Relaxed structures: amorphous Al78Ca12Ge10 oxide

A learned potential made each cell by melting and quenching, and DFT then relaxed it at 0 K.

A cell of the glass, with its volume free (Al32Ca5Ge4O61), relaxed in r2SCAN+rVV10:
102
Lattice="10.5228 0 0 0 10.5228 0 0 0 10.5228" pbc="T T T"
Al 4.455 2.52 0.177
Al 10.413 7.88 0.157
O 4.31 4.296 0.443
O 6.867 7.481 0.47
Ge 1.665 3.062 0.551
O 7.8 0.104 0.68
O 1.554 7.621 0.742
O 3.413 9.562 0.71
O 5.151 1.013 1.003
Al 7.091 1.741 0.977
Ge 7.466 5.925 0.952
O 2.941 2.044 1.071
O 8.541 2.741 1.146
O 3.94 6.951 1.117
O 9.003 5.466 1.568
O 9.467 8.162 1.604
Al 4.529 5.434 1.702
Al 9.984 2.038 1.843
O 0.251 0.495 2.042
O 0.694 3.497 2.062
O 6.249 5.3 2.113
Al 2.393 6.912 2.199
Ca 7.436 9.005 2.307
Al 3.6 9.383 2.456
O 3.069 5.189 2.693
O 6.722 1.765 2.809
Al 5.123 1.031 2.856
O 0.823 6.268 3.048
Al 9.954 7.363 3.039
Al 1.477 4.646 3.135
O 5.205 9.808 3.106
Ca 8.102 4.368 3.32
O 2.661 0.041 3.449
O 3.106 7.991 3.367
Al 0.851 10.403 3.518
O 9.346 2.317 3.652
O 8.434 6.858 3.775
O 0.197 8.78 4.043
O 8.193 10.321 3.956
Al 7.8 1.507 4.265
O 4.376 1.898 4.265
O 1.507 3.798 4.645
O 0.96 1.128 4.828
Al 0.026 2.698 4.942
Al 2.802 1.134 5.021
O 7.09 3.037 5.077
Ca 4.399 8.668 5.208
O 9.614 4.386 5.276
Al 7.92 6.882 5.427
Al 5.312 2.903 5.477
O 6.948 8.316 5.606
Al 7.909 9.745 5.571
O 4.45 4.458 5.748
Al 0.163 8.481 5.784
Al 2.691 4.181 5.947
O 7.077 5.424 5.978
O 7.329 0.738 6.125
O 9.664 7.054 6.148
O 3.327 10.498 6.278
O 2.693 2.479 6.431
Al 8.184 3.866 6.442
O 9.557 9.751 6.373
O 9.684 2.282 6.47
Al 10.415 5.455 6.479
O 1.735 8.352 6.467
O 4.203 7.004 6.676
O 1.674 5.488 6.755
Al 5.47 5.782 6.95
O 5.221 1.976 6.967
Ge 9.938 0.754 7.293
Al 2.621 7.082 7.554
Al 2.323 9.817 7.616
Al 6.751 1.337 7.718
Al 3.664 1.705 7.737
O 9.219 4.941 7.695
O 7.358 3.09 7.837
O 0.981 0.444 7.894
O 6.772 6.724 8.063
O 5.11 4.756 8.379
O 8.652 0.872 8.521
Al 8.421 6.279 8.598
O 3.337 0.333 8.842
O 2.284 8.5 8.779
O 7.84 8.788 8.83
O 6.026 0.418 9.012
O 3.589 2.841 9.107
Al 6.478 3.943 9.091
O 3.134 6.312 9.074
Al 6.399 7.941 9.297
Al 3.492 4.653 9.405
O 4.828 8.541 9.503
O 9.774 6.688 9.581
Ge 8.564 10.067 9.733
O 7.603 5.101 9.846
O 10.2 9.492 9.936
Al 4.661 10.265 9.94
O 1.722 4.477 10.1
Ca 9.796 4.296 10.218
Al 3.208 7.81 10.204
O 6.222 2.796 10.345
Ca 1.49 0.142 10.477
O 0.284 2.131 10.521

A cell of the glass, with its volume free (Al32Ca5Ge4O61), relaxed in r2SCAN+rVV10:
102
Lattice="10.6391 0 0 0 10.6391 0 0 0 10.6391" pbc="T T T"
O 6.363 1.104 0.044
Al 6.025 2.872 0.073
O 0.188 3.983 0.347
O 4.895 6.498 0.343
O 5.013 9.263 0.447
Ge 1.435 0.458 0.453
Ge 0.645 8.149 0.547
O 3.139 0.462 0.625
Al 1.384 5.285 0.551
Al 7.977 8.804 0.663
Al 7.936 0.893 0.785
Al 2.932 2.71 0.846
O 8.621 2.478 0.947
O 2.881 4.534 1.158
O 7.709 5.503 1.229
O 1.292 1.976 1.368
O 0.755 9.757 1.366
O 0.939 6.682 1.461
O 9.432 8.1 1.45
Al 10.29 2.791 1.646
O 6.292 3.267 1.712
O 6.981 7.921 1.947
Al 5.338 8.48 2.033
Al 7.913 3.913 2.078
Al 3.89 5.676 2.112
O 7.784 10.383 2.123
Al 8.409 6.817 2.154
O 3.903 7.533 2.411
O 3.742 2.348 2.454
O 9.625 4.081 2.702
O 10.054 1.447 2.895
Al 5.276 2.982 3.136
O 5.022 4.851 3.203
Ca 9.965 9.877 3.17
O 2.587 5.75 3.495
O 5.467 9.626 3.46
Al 6.915 0.091 3.632
Al 2.577 7.497 3.587
O 6.282 1.66 3.747
O 8.986 6.469 3.744
O 1.054 8.352 3.815
O 7.448 4.208 3.926
Al 3.015 1.91 3.996
O 2.982 0.183 4.327
O 1.571 2.895 4.324
Al 0.018 1.903 4.444
Al 9.307 4.657 4.408
Al 6.12 5.239 4.521
Al 1.833 4.692 4.696
O 4.313 2.791 4.843
O 0.308 5.48 4.843
O 6.401 6.931 4.808
Al 10.594 7.243 4.776
Ge 4.278 9.751 4.794
O 3.366 8.249 5.007
O 9.206 8.458 4.988
O 7.821 0.007 5.134
O 0.394 0.298 5.192
O 9.602 3.024 5.273
Al 8.051 7.086 5.35
Ca 7.487 2.32 5.611
Al 1.429 9.452 5.589
O 8.647 5.508 5.959
O 5.543 4.732 6.134
O 2.809 4.932 6.135
O 0.728 7.935 6.23
Al 8.622 9.568 6.271
O 5.028 9.853 6.347
Ge 3.955 3.63 6.396
Ca 5.123 7.202 6.732
O 7.77 8.093 6.965
O 2.248 10.038 7.037
O 2.885 2.288 7.05
Ca 0.826 1.32 7.388
Al 9.186 4.495 7.399
O 7.718 3.518 7.503
O 9.473 10.335 7.57
Al 3.834 9.857 7.708
O 10.54 3.465 7.908
O 4.797 3.429 8.013
Al 6.306 4.392 8.009
Ca 0.963 7.056 8.215
O 6.438 6.148 8.338
O 9.358 5.981 8.388
Al 7.991 7.057 8.407
O 4.2 8.306 8.489
Al 3.619 2.255 8.72
O 4.24 0.523 8.802
Al 9.851 9.998 9.213
Al 0.835 3.806 9.307
O 1.606 5.385 9.449
O 0.514 0.478 9.602
O 2.124 2.63 9.623
O 10.41 8.387 9.625
O 6.513 4.264 9.841
O 7.526 7.582 10.05
Al 4.017 7.932 10.209
O 4.371 2.481 10.425
Al 6.559 5.981 10.44
O 2.284 8.138 10.37
O 8.556 10.236 10.381
Al 4.726 0.353 10.512

A cell of the glass, with its volume free (Al32Ca5Ge4O61), relaxed in r2SCAN+rVV10:
102
Lattice="10.2754 0 0 0 10.2754 0 0 0 10.2754" pbc="T T T"
Al 2.804 5.213 0.115
O 3.501 6.769 0.094
O 6.1 6.829 0.059
O 0.883 7.625 0.14
Al 2.594 8.401 0.09
O 1.567 9.947 0.162
Al 10.155 9.383 0.276
O 7.25 4.491 0.491
Al 6.817 2.782 0.669
Ge 7.529 7.925 0.68
O 0.45 2.989 0.872
Ca 5.142 0.19 1.033
Ge 1.391 1.281 0.96
O 9.755 5.56 0.956
O 5.121 2.549 1.233
O 2.933 3.837 1.312
Al 4.847 7.158 1.289
O 9.129 8.382 1.384
O 10.051 0.614 1.48
O 3.699 8.604 1.604
Al 8.528 4.5 1.835
Al 0.318 6.991 1.784
O 2.928 1.104 1.86
O 8.002 2.747 1.981
Al 1.088 4.093 2.165
O 1.808 5.829 2.174
O 6.44 7.923 2.197
O 7.138 0.404 2.349
Al 8.731 1.139 2.586
Al 3.451 2.628 2.614
O 4.792 6.044 2.673
O 1.309 8.579 2.789
O 9.878 4.279 3.081
O 1.685 2.864 3.314
O 7.616 5.285 3.313
Al 3.063 9.066 3.272
Al 3.148 6.01 3.379
O 9.836 6.853 3.435
Al 6.422 6.626 3.646
Al 6.627 9.536 3.556
O 4.822 9.787 3.603
O 9.182 9.824 3.873
O 4.471 2.794 4.007
Ge 0.03 8.495 4.03
O 9.01 2.001 4.167
Ca 6.795 3.026 4.155
Al 9.251 5.336 4.334
O 3.33 7.526 4.28
O 7.016 8.12 4.543
O 2.657 10.075 4.731
Al 0.488 2.669 4.764
O 2.894 5.049 4.797
O 6.825 0.325 5.13
Al 3.518 3.479 5.324
O 5.739 6.018 5.252
Al 4.391 10.045 5.323
Al 8.763 0.633 5.39
O 0.501 7.938 5.629
O 10.087 4.117 5.658
O 8.689 6.223 5.731
Al 4.322 7.021 5.687
O 0.283 0.999 5.754
O 2.09 2.594 5.769
Al 2.07 0.839 6.052
O 7.429 3.944 6.209
O 5.003 8.594 6.164
Al 6.901 9.019 6.236
O 8.76 9.366 6.445
Al 7.076 5.707 6.477
Ca 1.445 5.825 6.539
O 3.903 0.762 6.693
O 4.531 3.596 6.714
Ge 9.227 7.663 6.717
O 8.493 1.633 6.976
Al 8.955 3.511 7.118
O 3.658 6.333 7.178
O 7.358 7.469 7.185
Ca 5.993 1.926 7.407
O 1.61 0.366 7.721
Al 10.144 0.934 7.668
O 6.541 9.995 7.732
Al 4.508 4.913 7.806
O 0.066 7.022 7.909
O 0.051 2.691 8.097
O 6.154 5.428 8.052
Al 3.261 0.428 8.414
O 8.811 4.825 8.479
Ca 5.413 8.059 8.476
Al 7.617 0.203 9.026
O 3.614 9.136 9.125
O 9.397 10.189 9.085
O 4.503 1.396 9.224
O 3.947 4.298 9.343
Al 0.859 3.313 9.445
O 1.316 5.022 9.371
Al 7.32 5.561 9.379
Al 10 6.134 9.436
O 7.172 1.814 9.562
O 2.185 2.125 9.709
O 8.385 6.992 9.663
Al 3.881 2.727 10.17
O 6.864 9.356 10.187

A cell of the glass, with its volume free (Al32Ca5Ge4O61), relaxed in r2SCAN+rVV10:
102
Lattice="10.6348 0 0 0 10.6348 0 0 0 10.6348" pbc="T T T"
O 5.462 6.432 0.138
O 10.39 8.404 0.179
Al 6.998 5.607 0.263
Al 3.492 10.285 0.262
O 7.993 7.008 0.371
O 4.084 1.348 0.538
O 1.819 10.193 0.59
Al 8.542 0.342 0.812
O 9.809 1.54 0.919
O 1.745 2.775 0.877
O 6.916 0.936 0.955
Al 0.021 3.084 0.984
O 2.107 7.434 1.296
Al 9.138 7.815 1.32
O 6.777 4.293 1.372
Al 1.075 8.827 1.355
O 3.292 5.032 1.514
O 4.521 9.762 1.559
Al 5.386 0.787 1.751
O 8.493 9.447 1.783
O 10.041 6.777 2.367
Al 2.812 6.383 2.472
O 10.367 3.828 2.572
O 5.416 2.283 2.798
Ca 3.095 2.962 2.752
Al 6.38 3.992 3.022
O 6.403 8.152 3.027
O 0.798 9.074 3.14
Al 4.872 9.058 3.091
Al 0.078 5.472 3.237
O 4.204 7.108 3.268
Al 7.633 9.461 3.347
O 5.96 10.523 3.345
O 1.994 1.01 3.728
O 7.155 5.732 3.736
O 7.626 2.994 3.804
O 1.707 5.92 3.814
O 8.142 0.424 4.014
Al 6.638 1.459 3.963
Al 9.292 3.42 3.962
Ge 5.783 6.754 4.037
Al 2.014 9.968 4.109
O 8.698 8.316 4.232
O 5.063 4.382 4.283
O 3.641 9.334 4.29
O 9.527 5.066 4.526
O 1.888 3.528 4.593
Al 10.47 8.602 4.665
Al 8.555 6.559 4.807
Al 1.178 1.998 4.918
O 10.037 2.186 4.954
Al 9.139 0.706 5.396
O 10.439 10.211 5.422
Al 2.193 4.993 5.489
O 5.419 7.721 5.464
O 5.865 1.801 5.553
Al 3.476 7.992 5.556
O 1.709 8.876 5.612
O 10.189 7.141 5.657
Ge 5.239 3.499 5.845
O 3.373 6.199 6.037
O 7.595 6.627 6.269
O 1.601 1.237 6.437
O 3.634 3.424 6.567
O 8.027 0.57 6.701
O 1.087 5.095 6.848
O 6.449 4.08 6.891
Al 1.016 10.132 6.893
Al 6.607 7.963 7.04
Al 6.17 0.734 7.072
Ge 10.418 6.18 7.124
O 5.795 9.593 7.214
O 3.638 8.211 7.316
O 4.318 0.876 7.395
Al 2.93 1.974 7.372
O 9.119 5.062 7.641
Al 7.218 5.447 7.652
Al 3.957 6.521 7.784
O 5.745 6.599 7.968
Ge 3.98 9.822 7.979
O 10.273 10.102 8.036
O 2.226 10.13 8.207
O 7.883 8.246 8.321
Al 8.431 0.809 8.441
O 10.567 7.309 8.451
O 6.719 1.285 8.639
O 9.361 2.257 8.775
O 2.287 2.195 8.945
Al 9.485 8.757 8.953
Al 9.18 3.959 9.074
O 3.104 6.068 9.236
O 7.485 4.67 9.4
O 4.446 9.56 9.639
Ca 0.617 0.812 9.669
O 8.645 10.266 9.828
O 4.364 3.771 10.064
Ca 6.412 8.474 10.124
Ca 6.302 2.716 10.214
Ca 1.016 6.295 10.181
Al 3.081 2.657 10.386
O 10.279 4.335 10.389
Al 4.079 5.413 10.579

A cell of the glass, with its volume free (Al32Ca5Ge4O61), relaxed in r2SCAN+rVV10:
102
Lattice="10.5515 0 0 0 10.5515 0 0 0 10.5515" pbc="T T T"
O 7.617 4.619 0.045
O 0.091 6.473 0.032
Al 0.897 2.308 0.138
O 2.629 2.581 0.096
Ca 4.116 0.939 0.313
O 7.006 9.76 0.637
O 2.298 7.859 0.655
Al 3.5 3.954 0.837
Ca 9.177 8.412 0.778
O 5.34 3.026 0.89
O 7.788 2.393 1.033
Al 8.922 3.799 0.957
O 1.862 5.013 0.961
O 7.201 6.987 1.347
O 0.317 1.735 1.63
O 4.243 9.362 1.56
Al 0.484 5.78 1.799
Al 5.944 9.65 2.026
Ge 2.833 8.544 2.19
Ge 6.516 2.214 2.315
O 9.658 4.657 2.281
O 5.546 0.773 2.45
O 1.562 9.801 2.525
O 3.59 4.091 2.551
O 0.263 7.347 2.631
O 9.203 9.62 2.705
Al 1.158 0.991 2.916
Al 6.632 6.899 2.972
O 2.6 1.818 3.328
Al 0.145 8.976 3.337
O 1.278 5.156 3.423
O 6.278 8.638 3.423
O 7.896 1.709 3.529
O 2.817 7.572 3.596
Al 2.25 3.587 3.719
O 5.383 5.932 3.695
O 6.06 3.166 3.776
Al 4.754 4.339 3.803
Al 8.901 0.335 3.887
Al 10.162 4.476 4.1
O 7.867 6.914 4.203
O 0.069 0.581 4.262
Al 1.135 6.767 4.398
O 0.653 3.1 4.564
O 8.51 4.253 4.821
Ca 3.99 1.339 4.955
Al 7.64 2.765 5.009
O 3.558 3.754 4.997
O 0.439 8.43 4.956
Al 7.353 8.415 4.985
O 10.2 5.944 5.13
O 8.124 9.96 5.183
Ca 4.217 6.994 5.377
Al 8.486 5.954 5.552
Al 0.271 1.778 5.773
O 2.135 6.482 5.801
O 8.931 1.712 5.907
O 6.05 8.147 6.185
O 1.903 1.212 6.314
O 6.657 3.075 6.461
O 8.507 7.806 6.5
Al 10.184 8.421 6.5
O 3.915 9.897 6.537
Al 8.326 0.28 6.789
O 7.193 5.755 6.825
O 6.47 0.534 6.856
Ca 2.507 3.612 7.027
Al 5.525 9.584 7.048
O 10.134 10.119 7.061
O 0.273 3.029 7.153
O 3.755 5.599 7.418
Al 2.973 0.49 7.509
O 4.082 1.906 7.486
Al 2.021 6.495 7.5
Al 5.813 2.047 7.711
Al 7.44 4.217 7.666
O 0.325 7.334 7.68
Al 7.136 7.388 7.793
O 9.18 4.855 8.138
O 6.293 9.01 8.52
Ge 9.842 3.163 8.577
O 8.413 0.043 8.673
O 8.076 2.75 8.683
O 5.851 3.829 8.689
O 1.347 5.246 8.662
Al 4.814 5.33 8.731
Al 10.161 10.496 8.811
Al 10.034 6.274 8.872
O 2.575 7.473 8.904
O 6.047 6.496 9.053
O 2.782 10.354 9.146
O 0.2 1.527 9.234
O 8.431 7.17 9.251
O 6.026 1.315 9.447
Al 6.931 10.303 9.55
Al 1.965 8.91 9.742
O 0.273 9.336 9.898
Al 6.698 3.002 10.149
Ge 2.09 6.104 10.135
O 3.827 5.255 10.182
O 10.233 3.617 10.321
Al 7.242 6.307 10.32

A cell of the glass, with its volume free (Al32Ca5Ge4O61), relaxed in r2SCAN+rVV10:
102
Lattice="10.836 0 0 0 10.836 0 0 0 10.836" pbc="T T T"
Al 0.865 0.017 0.179
O 7.01 4.735 0.504
Al 7.278 2.994 0.697
O 3.675 4.707 0.727
Al 10.29 2.635 0.847
O 3.324 1.656 0.989
O 8.171 7.385 0.978
O 2.09 10 1.037
Al 4.368 3.115 1.162
O 4.996 10.235 1.209
O 0.054 1.047 1.325
O 1.383 6.031 1.283
Ca 0.752 8.219 1.455
O 8.754 2.874 1.637
Al 3.432 0.008 1.727
O 5.935 2.492 1.805
Ge 5.417 8.409 1.824
O 0.728 3.312 1.886
Al 7.299 5.796 1.985
O 5.707 6.604 1.952
O 3.753 8.211 2.395
Al 0.679 4.942 2.471
Al 8.317 8.288 2.541
O 6.81 9.192 2.634
Ca 3.678 5.998 2.708
O 9.871 8.935 2.843
O 9.842 5.173 2.851
Al 0.545 1.658 3.025
O 4.219 3.725 3.183
O 7.234 4.351 3.162
Al 8.942 3.573 3.339
O 3.521 10.664 3.448
Al 5.937 3.203 3.472
O 7.984 6.838 3.475
O 1.363 8.023 3.757
O 0.769 0.103 3.935
O 9.957 2.237 3.851
O 1.744 5.066 3.93
Al 3.295 8.765 4.049
O 1.987 2.144 4.075
Al 0.108 9.309 4.21
Al 2.812 3.644 4.31
Al 9.18 5.972 4.384
Ca 5.941 10.69 4.352
Al 2.441 0.482 4.774
O 6.27 2.218 4.852
O 3.314 6.944 4.948
O 4.939 8.833 4.878
O 9.016 4.326 4.998
Al 1.538 6.655 5.045
O 10.547 6.603 5.278
O 2.372 9.561 5.35
O 7.952 0.378 5.677
O 10.09 9.468 5.727
O 3.913 0.986 5.818
Ca 10.144 1.325 5.856
O 3.403 3.842 5.92
Al 4.517 7.654 6.072
Al 7.064 1.773 6.459
O 8.327 6.129 6.532
Al 8.618 9.845 6.561
Ge 4.079 2.475 6.718
Al 8.749 4.377 6.687
O 1.507 0.424 6.815
O 5.57 6.539 6.887
O 7.317 8.767 6.884
O 1.414 6.67 6.978
Al 2.336 9.707 7.041
O 8.364 2.776 7.074
Al 10.404 6.641 7.088
Ge 7.135 7.13 7.36
O 3.597 8.434 7.419
O 5.653 2.733 7.451
O 0.348 2.634 7.601
O 10.047 4.986 7.81
O 6.844 0.719 7.974
Al 1.556 1.537 8.099
O 3.149 2.241 8.244
O 9.809 7.772 8.248
O 9.386 10.539 8.166
Al 2.369 7.45 8.27
O 1.401 9.008 8.378
Ge 0.008 3.807 8.848
Al 10.515 9.232 8.797
Al 5.889 1.846 9.052
O 7.172 6.867 9.1
Al 8.057 0.382 9.172
O 4.727 0.406 9.529
O 1.42 4.324 9.674
O 2.937 6.633 9.679
O 1.695 0.984 9.763
Al 3.451 1.622 9.986
O 9.895 2.998 10.043
O 7.378 9.822 10.073
O 7.355 1.778 10.18
O 4.845 2.869 10.165
Ca 5.312 5.747 10.166
Al 7.451 8.032 10.36
Al 5.597 10.02 10.425
O 10.605 9.603 10.489
Al 2.273 5.39 10.722
O 5.64 8.221 10.784
